Relaxed surfaces of Zn2RhIr3S8 (P-43m)

Miller indices refer to the conventional cell with roughly a = 9.9 Å. A slab's termination, or an adsorbate's site, needn't be the most stable one. Unless it was free, the lattice is the bulk crystal's, which may come from another functional.

A (100) slab (24 Ir, 8 Rh, 64 S and 16 Zn atoms), relaxed in r2SCAN:
112
Lattice="9.9842 0 0 0 9.9842 0 0 0 34.3083" pbc="T T F"
Zn 4.992 0 8.041
S 8.879 1.1 8.366
S 6.11 3.873 8.399
S 3.874 6.111 8.399
S 1.106 8.885 8.366
Ir 1.197 1.249 8.531
S 3.523 1.481 8.521
S 1.353 3.655 8.512
Rh 3.759 3.815 8.55
Rh 6.225 6.169 8.55
S 8.631 6.329 8.512
S 6.461 8.504 8.521
Ir 8.787 8.736 8.531
Zn 7.53 2.522 9.649
Zn 2.454 7.462 9.649
S 1.398 1.415 10.767
S 3.591 3.613 10.787
S 6.393 6.371 10.787
S 8.586 8.569 10.767
Ir 3.731 1.274 10.922
Ir 1.266 3.735 10.922
Ir 8.718 6.25 10.922
Ir 6.253 8.711 10.922
S 6.115 1.111 11.046
S 3.869 8.874 11.046
S 8.88 3.879 11.061
S 1.104 6.105 11.061
Zn 0 0 12.138
Zn 4.992 4.992 12.154
S 3.877 1.111 13.278
S 1.108 3.879 13.299
S 8.876 6.106 13.299
S 6.108 8.873 13.278
Ir 6.235 1.248 13.415
Ir 8.732 3.746 13.419
Ir 1.253 6.238 13.419
Ir 3.749 8.736 13.415
S 8.603 1.379 13.54
S 6.363 3.619 13.54
S 3.621 6.366 13.54
S 1.381 8.605 13.54
Zn 2.482 2.502 14.667
Zn 7.502 7.482 14.667
S 6.366 1.382 15.781
S 8.601 3.617 15.789
S 1.383 6.367 15.789
S 3.618 8.603 15.781
Ir 8.733 1.25 15.908
Rh 6.233 3.75 15.911
Rh 3.751 6.235 15.911
Ir 1.252 8.734 15.908
S 1.112 1.112 16.036
S 3.865 3.865 16.025
S 6.119 6.12 16.025
S 8.872 8.872 16.036
Zn 4.992 0 17.154
Zn 0 4.992 17.154
S 8.872 1.112 18.272
S 6.12 3.865 18.283
S 3.865 6.119 18.283
S 1.112 8.872 18.272
Ir 1.25 1.252 18.401
Rh 3.75 3.751 18.397
Rh 6.235 6.233 18.397
Ir 8.734 8.733 18.401
S 3.617 1.383 18.52
S 1.382 3.618 18.528
S 8.603 6.366 18.528
S 6.367 8.601 18.52
Zn 7.482 2.482 19.641
Zn 2.502 7.502 19.641
S 1.379 1.381 20.768
S 3.619 3.621 20.768
S 6.366 6.363 20.768
S 8.605 8.603 20.768
Ir 3.746 1.253 20.89
Ir 1.248 3.749 20.893
Ir 8.736 6.235 20.893
Ir 6.238 8.732 20.89
S 6.106 1.108 21.01
S 8.873 3.877 21.03
S 1.111 6.108 21.03
S 3.879 8.876 21.01
Zn 0 0 22.17
Zn 4.992 4.992 22.155
S 3.879 1.104 23.248
S 6.105 8.88 23.248
S 1.111 3.869 23.263
S 8.874 6.115 23.263
Ir 6.25 1.266 23.386
Ir 8.711 3.731 23.386
Ir 1.274 6.253 23.386
Ir 3.735 8.718 23.386
S 8.569 1.398 23.542
S 6.371 3.591 23.521
S 3.613 6.393 23.521
S 1.415 8.586 23.542
Zn 2.522 2.454 24.659
Zn 7.462 7.53 24.659
Ir 8.736 1.197 25.777
S 6.329 1.353 25.797
S 8.504 3.523 25.787
Rh 6.169 3.759 25.759
Rh 3.815 6.225 25.759
S 1.481 6.461 25.787
S 3.655 8.631 25.797
Ir 1.249 8.787 25.777
S 1.1 1.106 25.942
S 3.873 3.874 25.909
S 6.111 6.11 25.909
S 8.885 8.879 25.942
Zn 0 4.992 26.267

A (100) slab (24 Ir, 8 Rh, 64 S and 16 Zn atoms), relaxed in r2SCAN with the first 56 atoms held:
112
Lattice="9.9842 0 0 0 9.9842 0 0 0 33.1897" pbc="T T F"
Zn 0 0 12.162
Zn 4.992 4.992 12.162
S 3.873 1.113 13.275
S 1.113 3.873 13.275
S 8.871 6.111 13.275
S 6.111 8.871 13.275
Ir 6.237 1.252 13.414
Ir 8.732 3.747 13.414
Ir 1.252 6.237 13.414
Ir 3.747 8.732 13.414
S 8.601 1.383 13.545
S 6.365 3.619 13.543
S 3.619 6.365 13.543
S 1.383 8.601 13.545
Zn 2.492 2.492 14.654
Zn 7.492 7.492 14.654
S 6.365 1.381 15.781
S 8.603 3.619 15.781
S 1.381 6.365 15.781
S 3.619 8.603 15.781
Ir 8.732 1.252 15.909
Rh 6.234 3.75 15.912
Rh 3.75 6.234 15.912
Ir 1.252 8.732 15.909
S 1.113 1.113 16.036
S 3.863 3.863 16.025
S 6.121 6.121 16.025
S 8.871 8.871 16.036
Zn 4.992 0 17.154
Zn 0 4.992 17.154
S 8.871 1.113 18.273
S 6.121 3.863 18.283
S 3.863 6.121 18.283
S 1.113 8.871 18.273
Ir 1.252 1.252 18.399
Rh 3.75 3.75 18.397
Rh 6.234 6.234 18.397
Ir 8.732 8.732 18.399
S 3.619 1.381 18.527
S 1.381 3.619 18.527
S 8.603 6.365 18.527
S 6.365 8.603 18.527
Zn 7.492 2.492 19.654
Zn 2.492 7.492 19.654
S 1.383 1.383 20.763
S 3.619 3.619 20.765
S 6.365 6.365 20.765
S 8.601 8.601 20.763
Ir 3.747 1.252 20.894
Ir 1.252 3.747 20.894
Ir 8.732 6.237 20.894
Ir 6.237 8.732 20.894
S 6.111 1.113 21.033
S 8.871 3.873 21.033
S 1.113 6.111 21.033
S 3.873 8.871 21.033
Zn 4.992 0 7.984
Zn 0 4.992 7.984
S 6.126 3.859 8.203
S 3.859 6.126 8.203
S 8.877 1.107 8.288
S 1.107 8.877 8.288
Ir 1.205 1.205 8.49
S 3.55 1.474 8.527
S 1.474 3.55 8.527
Rh 3.811 3.811 8.461
Rh 6.173 6.173 8.461
S 8.51 6.434 8.527
S 6.434 8.51 8.527
Ir 8.779 8.779 8.49
Zn 7.462 2.522 9.602
Zn 2.522 7.462 9.602
S 1.395 1.395 10.779
S 3.621 3.621 10.817
S 6.363 6.363 10.817
S 8.589 8.589 10.779
Ir 3.733 1.264 10.915
Ir 1.264 3.733 10.915
Ir 8.72 6.251 10.915
Ir 6.251 8.72 10.915
S 6.112 1.117 11.037
S 8.867 3.872 11.037
S 1.117 6.112 11.037
S 3.872 8.867 11.037
Zn 0 0 22.18
Zn 4.992 4.992 22.167
S 3.871 1.111 23.26
S 1.111 3.871 23.26
S 8.873 6.113 23.26
S 6.113 8.873 23.26
Ir 6.249 1.268 23.4
Ir 8.716 3.735 23.4
Ir 1.268 6.249 23.4
Ir 3.735 8.716 23.4
S 8.571 1.414 23.534
S 6.384 3.6 23.523
S 3.6 6.384 23.523
S 1.414 8.571 23.534
Zn 2.493 2.493 24.688
Zn 7.491 7.491 24.688
Rh 6.191 3.793 25.733
Rh 3.793 6.191 25.733
Ir 8.744 1.241 25.75
S 6.376 1.404 25.798
S 8.581 3.608 25.798
S 1.404 6.376 25.798
S 3.608 8.581 25.798
Ir 1.241 8.744 25.75
S 1.099 1.099 25.932
S 8.885 8.885 25.932
S 3.853 3.853 25.953
S 6.131 6.131 25.953

A (111) slab (24 Ir, 8 Rh, 64 S and 16 Zn atoms), relaxed in r2SCAN with the first 44 atoms held:
112
Lattice="14.1197 0 0 7.0599 12.2281 0 0 0 25.8557" pbc="T T F"
S 7.06 4.076 11.256
S 14.12 4.069 11.269
S 10.584 10.194 11.269
S 17.656 10.194 11.269
S 1.597 0.922 11.422
S 5.486 0.913 11.415
S 8.634 0.913 11.415
S 12.523 0.922 11.422
S 3.534 4.294 11.415
S 10.586 4.294 11.415
S 5.108 7.021 11.415
S 9.012 7.021 11.415
S 12.168 7.025 11.409
S 16.072 7.025 11.409
S 7.06 10.384 11.422
S 14.12 10.406 11.409
Zn 3.536 2.041 12.213
Zn 10.584 2.041 12.213
Zn 7.06 8.146 12.213
Zn 14.12 8.152 12.204
Rh 0 0 12.921
Ir 10.595 6.117 12.934
Ir 17.645 6.117 12.934
Ir 14.12 12.222 12.934
Zn 7.06 4.076 13.652
Zn 14.12 4.076 13.652
Zn 10.59 10.19 13.652
Zn 17.65 10.19 13.652
S 14.12 1.827 14.439
S 12.178 5.204 14.449
S 16.061 5.204 14.449
S 10.596 7.945 14.449
S 17.644 7.945 14.449
S 8.642 11.314 14.439
S 12.537 11.308 14.449
S 15.702 11.308 14.449
S 19.597 11.314 14.439
S 7.06 1.817 14.45
S 5.104 5.205 14.45
S 9.016 5.205 14.45
S 3.534 2.04 14.603
S 10.586 2.04 14.603
S 7.06 8.147 14.603
S 14.12 8.152 14.578
Ir 14.12 4.008 7.339
Ir 10.531 10.224 7.339
Ir 17.708 10.224 7.339
Zn 3.572 2.062 8.496
Zn 10.548 2.062 8.496
Zn 7.06 8.103 8.496
Zn 14.12 8.152 8.479
S 5.457 3.15 8.704
S 8.663 3.15 8.704
S 12.554 3.155 8.709
S 15.685 3.155 8.709
S 7.06 5.927 8.704
S 14.12 5.878 8.672
S 9.01 9.295 8.709
S 12.15 9.289 8.672
S 16.089 9.289 8.672
S 19.23 9.295 8.709
S 10.575 12.006 8.709
S 17.664 12.006 8.709
S 0 0 8.805
S 7.06 -0.001 8.798
S 3.529 6.115 8.798
S 10.591 6.115 8.798
Ir 7.06 2.032 10.033
Ir 5.289 5.098 10.033
Ir 8.83 5.098 10.033
Ir 12.346 5.092 10.036
Ir 15.893 5.092 10.036
Ir 10.583 8.146 10.036
Ir 17.656 8.146 10.036
Ir 12.357 11.218 10.036
Ir 15.883 11.218 10.036
Rh 14.12 2.014 10.064
Rh 8.804 11.221 10.064
Rh 19.435 11.221 10.064
Ir 1.764 1.019 15.828
Ir 5.298 1.02 15.841
Ir 8.821 1.02 15.841
Ir 12.356 1.019 15.828
Ir 3.532 4.079 15.841
Ir 10.587 4.079 15.841
Ir 5.294 7.13 15.841
Ir 8.826 7.13 15.841
Rh 12.352 7.132 15.812
Rh 15.887 7.132 15.812
Ir 7.06 10.191 15.828
Rh 14.12 10.193 15.812
S 0 0 17.04
Zn 7.06 4.076 17.003
S 3.542 0.191 17.147
S 10.578 0.191 17.147
S 1.937 2.972 17.147
S 5.154 2.975 17.119
S 8.966 2.975 17.119
S 12.183 2.972 17.147
S 10.593 6.116 17.061
S 17.646 6.116 17.061
S 7.06 6.277 17.119
S 5.455 9.065 17.147
S 8.665 9.065 17.147
S 14.12 12.224 17.061
Zn 14.12 3.996 17.162
S 14.12 6.324 17.16
S 12.536 9.066 17.16
S 15.703 9.066 17.16
Zn 10.521 10.23 17.162
Zn 17.719 10.23 17.162
Rh 14.12 8.152 18.491

A (110) slab (24 Ir, 8 Rh, 64 S and 16 Zn atoms), relaxed in r2SCAN with the first 56 atoms held:
112
Lattice="9.9842 0 0 0 14.1197 0 0 0 26.8857" pbc="T T F"
S 8.603 0 10.714
S 8.871 3.534 10.704
S 8.601 7.06 10.7
S 8.871 10.586 10.704
Rh 6.234 0 10.899
Ir 1.252 3.525 10.892
Ir 6.237 7.06 10.885
Ir 1.252 10.595 10.892
S 3.863 0 11.059
S 3.619 3.524 11.073
S 3.873 7.06 11.082
S 3.619 10.596 11.073
Zn 0 0 12.656
S 6.121 1.597 12.656
Rh 3.75 1.757 12.656
S 1.381 1.942 12.656
Zn 7.492 3.536 12.656
S 1.383 5.104 12.656
Ir 3.747 5.289 12.656
S 6.111 5.486 12.656
Zn 0 7.06 12.656
S 6.111 8.634 12.656
Ir 3.747 8.831 12.656
S 1.383 9.016 12.656
Zn 7.492 10.584 12.656
S 1.381 12.178 12.656
Rh 3.75 12.363 12.656
S 6.121 12.523 12.656
S 3.619 3.524 14.238
S 3.873 7.06 14.23
S 3.619 10.596 14.238
S 3.863 0 14.253
Rh 6.234 0 14.413
Ir 1.252 3.525 14.42
Ir 6.237 7.06 14.427
Ir 1.252 10.595 14.42
S 8.603 0 14.597
S 8.871 3.534 14.608
S 8.601 7.06 14.612
S 8.871 10.586 14.608
Zn 2.492 0 16.191
S 6.365 1.582 16.18
Ir 8.732 1.764 16.181
S 1.113 1.952 16.19
Zn 4.992 3.53 16.186
S 1.113 5.108 16.182
Ir 8.732 5.296 16.191
S 6.365 5.477 16.192
Zn 2.492 7.06 16.18
S 6.365 8.642 16.192
Ir 8.732 8.824 16.191
S 1.113 9.012 16.182
Zn 4.992 10.59 16.186
S 1.113 12.168 16.19
Ir 8.732 12.356 16.181
S 6.365 12.537 16.18
S 3.891 0 7.156
S 3.577 3.581 7.156
S 3.931 7.06 7.182
S 3.577 10.539 7.156
S 8.51 0 7.506
Ir 1.372 3.536 7.538
S 8.937 3.522 7.493
Rh 6.161 7.06 7.521
S 8.571 7.06 7.489
Ir 1.372 10.584 7.538
S 8.937 10.597 7.493
Ir 6.09 0 7.564
Zn 2.612 0 9.013
Zn 4.865 3.55 9.011
Zn 2.644 7.06 9.014
Zn 4.865 10.57 9.011
S 6.388 1.584 9.136
Ir 8.725 1.766 9.12
S 1.081 1.959 9.126
S 1.092 5.101 9.136
Ir 8.742 5.295 9.108
S 6.399 5.486 9.123
S 6.399 8.633 9.123
Ir 8.742 8.825 9.108
S 1.092 9.019 9.136
S 1.081 12.161 9.126
Ir 8.725 12.354 9.12
S 6.388 12.536 9.136
S 8.597 0 17.732
S 8.879 3.526 17.74
S 8.879 10.593 17.74
S 8.59 7.06 17.756
Ir 6.222 0 17.974
Ir 1.274 3.539 17.989
Rh 6.205 7.06 17.999
Ir 1.274 10.581 17.989
S 3.936 0 18.188
S 3.571 3.533 18.191
S 3.893 7.06 18.169
S 3.571 10.587 18.191
Zn 0.453 0 19.103
Zn 7.031 3.549 19.102
Zn 0.455 7.06 19.103
Zn 7.031 10.571 19.102
Ir 3.748 1.761 19.516
Rh 3.748 5.302 19.534
Rh 3.748 8.818 19.534
Ir 3.748 12.359 19.516
S 6.077 1.62 19.708
S 1.42 1.914 19.722
S 1.42 5.154 19.725
S 6.073 5.448 19.742
S 6.073 8.671 19.742
S 1.42 8.966 19.725
S 1.42 12.205 19.722
S 6.077 12.5 19.708

A (211) slab (36 Ir, 12 Rh, 96 S and 24 Zn atoms), relaxed in r2SCAN with the first 72 atoms held:
168
Lattice="14.1197 0 0 0 17.2931 0 0 0 28.6053" pbc="T T F"
S 3.526 3.528 11.46
S 10.594 3.528 11.46
S 1.597 15.063 12.164
S 5.486 15.057 12.155
S 8.634 15.057 12.155
S 12.523 15.063 12.164
Ir 1.764 2.155 12.261
Ir 5.296 2.163 12.255
Ir 8.824 2.163 12.255
Ir 12.356 2.155 12.261
S 1.956 6.563 12.371
S 5.118 6.562 12.37
S 9.001 6.562 12.37
S 12.163 6.563 12.371
S 0 0.788 13.069
S 7.06 0.799 13.059
S 3.534 0.951 13.282
S 10.586 0.951 13.282
Ir 3.535 5.047 13.283
Ir 10.585 5.047 13.283
S 3.536 9.146 13.283
S 10.584 9.146 13.283
Zn 3.53 11.529 13.28
Zn 10.59 11.529 13.28
Rh 0 13.694 13.271
Ir 7.06 13.684 13.281
Zn 3.536 15.854 13.283
Zn 10.584 15.854 13.283
S 0 9.286 13.496
S 7.06 9.299 13.474
S 1.952 3.528 14.187
S 5.108 3.522 14.191
S 9.012 3.522 14.191
S 12.168 3.528 14.187
Ir 1.771 7.928 14.302
Rh 5.303 7.929 14.304
Rh 8.817 7.929 14.304
Ir 12.349 7.928 14.302
S 1.582 12.326 14.398
S 5.477 12.316 14.404
S 8.642 12.316 14.404
S 12.537 12.326 14.398
S 3.536 6.562 15.111
S 10.584 6.562 15.111
Zn 0 0 15.318
Zn 7.06 0 15.318
Ir 3.525 2.163 15.322
Ir 10.595 2.163 15.322
Zn 0 4.326 15.312
Zn 7.06 4.316 15.318
S 0 6.715 15.313
S 7.06 6.691 15.318
Ir 0 10.811 15.312
Rh 7.06 10.798 15.318
S 0 14.91 15.311
S 7.06 14.897 15.318
S 3.534 15.057 15.536
S 10.586 15.057 15.536
S 1.574 9.292 16.231
S 5.463 9.299 16.24
S 8.657 9.299 16.24
S 12.546 9.292 16.231
Ir 1.764 13.692 16.331
Ir 5.296 13.684 16.337
Ir 8.824 13.684 16.337
Ir 12.356 13.692 16.331
S 1.942 0.798 16.446
S 5.104 0.799 16.447
S 9.016 0.799 16.447
S 12.178 0.798 16.446
S 0 12.327 17.135
S 7.06 12.316 17.145
Ir 3.479 13.598 7.353
Ir 10.64 13.598 7.353
S 1.916 12.294 8.279
S 5.089 12.324 8.268
S 9.031 12.324 8.268
S 12.204 12.294 8.279
S 3.521 14.882 9.201
S 10.599 14.882 9.201
Rh 7.06 2.134 9.32
Ir 3.512 10.869 9.285
Ir 10.607 10.869 9.285
Ir 0 2.092 9.363
S 0 15.048 9.384
S 7.06 15.044 9.385
Zn 3.55 17.101 9.742
Zn 10.57 17.101 9.742
S 5.079 9.331 10.14
S 9.041 9.331 10.14
S 1.978 9.313 10.15
S 12.142 9.313 10.15
Rh 1.748 13.673 10.229
Ir 5.285 13.675 10.223
Ir 8.835 13.675 10.223
Rh 12.372 13.673 10.229
S 1.587 0.79 10.334
S 5.487 0.8 10.33
S 8.633 0.8 10.33
S 12.533 0.79 10.334
S 3.525 12.324 11.012
S 10.594 12.324 11.012
S 0 3.339 11.25
S 7.06 3.365 11.247
Zn 0 10.071 11.216
Zn 7.06 10.086 11.209
S 0 12.463 11.236
S 7.06 12.492 11.231
Rh 0 16.547 11.221
Ir 7.06 16.564 11.217
Ir 3.54 8.044 11.296
Ir 10.58 8.044 11.296
Zn 0 5.623 11.706
Zn 7.06 5.602 11.729
S 3.534 3.391 17.348
S 10.586 3.391 17.348
S 3.524 12.402 17.296
S 10.595 12.402 17.296
Zn 3.537 5.757 17.358
Zn 10.583 5.757 17.358
Ir 0 7.887 17.365
Rh 7.06 7.906 17.359
Zn 3.525 10.093 17.363
Zn 10.595 10.093 17.363
Ir 3.515 16.571 17.385
Ir 10.605 16.571 17.385
S 0 3.558 17.528
S 7.06 3.54 17.564
S 1.892 15.097 18.214
S 5.139 15.084 18.231
S 8.98 15.084 18.231
S 12.228 15.097 18.214
Rh 1.747 2.173 18.397
Ir 5.287 2.16 18.413
Ir 8.833 2.16 18.413
Rh 12.373 2.173 18.397
Zn 7.06 16.158 18.443
S 1.566 6.549 18.505
S 12.554 6.549 18.505
S 5.499 6.567 18.511
S 8.621 6.567 18.511
Zn 0 16.243 18.47
Zn 0 11.095 18.9
Zn 7.06 11.102 18.911
S 3.515 0.794 19.206
S 10.604 0.794 19.206
S 7.06 0.923 19.28
S 0 0.946 19.396
Rh 0 5.023 19.396
Ir 7.06 5.054 19.401
S 0 9.017 19.478
S 7.06 9.036 19.493
S 3.521 9.265 19.581
S 10.599 9.265 19.581
S 1.58 3.531 20.32
S 12.54 3.531 20.32
S 5.429 3.595 20.253
S 8.691 3.595 20.253
Ir 1.803 7.838 20.354
Ir 12.317 7.838 20.354
Ir 5.251 7.855 20.354
Ir 8.868 7.855 20.354
Zn 3.481 4.606 20.6
Zn 10.639 4.606 20.6
S 0 6.558 21.284
S 7.06 6.571 21.288
S 3.533 6.718 21.393
S 10.587 6.718 21.393
